Relaxed structures: Si0.65625Ge0.34375/Si0.9375Ge0.0625 on Si0.75Ge0.25(110)

Each layer is strained to the substrate's lattice, and an alloy is one quasirandom cell.

A superlattice of the two layers (Ge26Si102), relaxed in r2SCAN:
128
Lattice="7.7584 0 0 0 10.972 0 0 0 30.9264" pbc="T T T"
Si 5.846 4.118 0.944
Ge 3.875 10.952 0.949
Ge 1.909 4.097 0.984
Ge 3.901 5.505 0.981
Si 7.736 5.493 1.001
Si 1.915 9.576 0.976
Si 5.845 9.585 0.993
Si 0.005 10.967 0.981
Si 0.018 1.346 2.924
Ge 3.86 1.397 2.924
Si 1.904 2.745 2.949
Ge 5.857 2.778 2.919
Si 7.75 6.846 2.93
Si 3.887 6.88 2.94
Si 1.931 8.194 2.89
Si 5.828 8.224 2.922
Si 1.934 4.142 4.839
Si 5.848 9.579 4.84
Si 7.738 10.949 4.833
Si 5.822 4.172 4.866
Si 0.007 5.502 4.875
Si 3.871 5.505 4.859
Ge 1.909 9.55 4.865
Ge 3.903 10.949 4.887
Ge 7.75 1.314 6.809
Si 3.887 1.365 6.819
Ge 1.954 2.744 6.785
Ge 5.804 2.774 6.813
Si 0.021 6.826 6.824
Si 3.858 6.857 6.796
Si 1.925 8.194 6.839
Ge 5.834 8.221 6.811
Ge 1.909 4.115 8.797
Si 5.847 4.143 8.766
Ge 3.901 5.515 8.779
Si 7.737 5.513 8.771
Si 1.915 9.553 8.766
Si 5.844 9.58 8.791
Si 0.007 10.936 8.794
Ge 3.873 10.939 8.753
Si 0.021 1.34 10.717
Ge 3.858 1.393 10.725
Si 1.902 2.743 10.747
Ge 5.859 2.773 10.718
Si 3.885 6.886 10.739
Si 7.751 6.852 10.713
Si 1.932 8.195 10.691
Si 5.827 8.224 10.716
Si 1.936 4.138 12.636
Si 3.87 5.5 12.648
Si 5.847 9.58 12.632
Si 7.74 10.954 12.634
Si 5.821 4.168 12.663
Si 0.008 5.502 12.657
Ge 1.91 9.55 12.664
Ge 3.901 10.952 12.696
Ge 7.753 1.336 14.601
Si 3.884 1.357 14.641
Ge 1.962 2.766 14.602
Ge 5.795 2.778 14.614
Si 0.023 6.824 14.61
Si 3.857 6.83 14.603
Si 1.935 8.192 14.637
Ge 5.826 8.212 14.597
Si 0.004 5.481 16.541
Si 3.875 5.492 16.546
Si 1.943 9.588 16.543
Si 1.942 4.137 16.563
Si 5.816 4.144 16.576
Si 5.815 9.606 16.553
Si 0.003 10.941 16.567
Si 3.876 10.961 16.552
Si 0.005 6.865 18.447
Si 5.816 8.206 18.439
Si 0.007 1.383 18.457
Si 3.873 1.383 18.453
Si 1.942 2.745 18.456
Si 5.816 2.735 18.462
Si 3.874 6.864 18.461
Si 1.942 8.229 18.469
Si 7.758 5.464 20.344
Si 0.025 0.024 20.382
Si 3.854 0.031 20.374
Si 1.942 4.116 20.375
Si 5.816 4.113 20.376
Si 3.88 5.482 20.376
Si 1.944 9.62 20.377
Ge 5.815 9.62 20.372
Si 0.004 1.385 22.304
Si 3.876 1.387 22.299
Si 1.939 2.749 22.3
Si 5.82 2.744 22.299
Ge 0.003 6.861 22.292
Si 3.876 6.861 22.296
Si 5.794 8.232 22.317
Si 1.964 8.25 22.295
Si 0.001 -0.001 24.217
Si 3.879 0.004 24.212
Si 1.943 4.12 24.215
Si 5.816 4.119 24.217
Si 0.003 5.464 24.234
Si 3.876 5.483 24.211
Si 1.943 9.612 24.218
Si 5.815 9.611 24.219
Si 0.004 1.388 26.128
Si 3.875 1.387 26.116
Si 1.944 2.747 26.123
Si 5.815 2.74 26.129
Si 0.004 6.859 26.129
Si 3.876 6.858 26.127
Si 1.941 8.228 26.132
Si 5.817 8.207 26.111
Si 0.023 0.019 28.045
Si 3.856 0.028 28.03
Si 1.942 4.119 28.043
Si 5.817 4.116 28.043
Si 7.757 5.464 28.026
Si 1.942 9.619 28.043
Ge 5.816 9.619 28.046
Si 3.881 5.488 28.051
Si 3.878 1.396 29.94
Si 1.931 2.729 29.949
Si 0.002 1.365 29.974
Si 5.828 2.739 29.961
Ge 0.002 6.862 29.969
Si 3.877 6.888 29.953
Si 5.803 8.238 29.995
Si 1.955 8.252 29.962
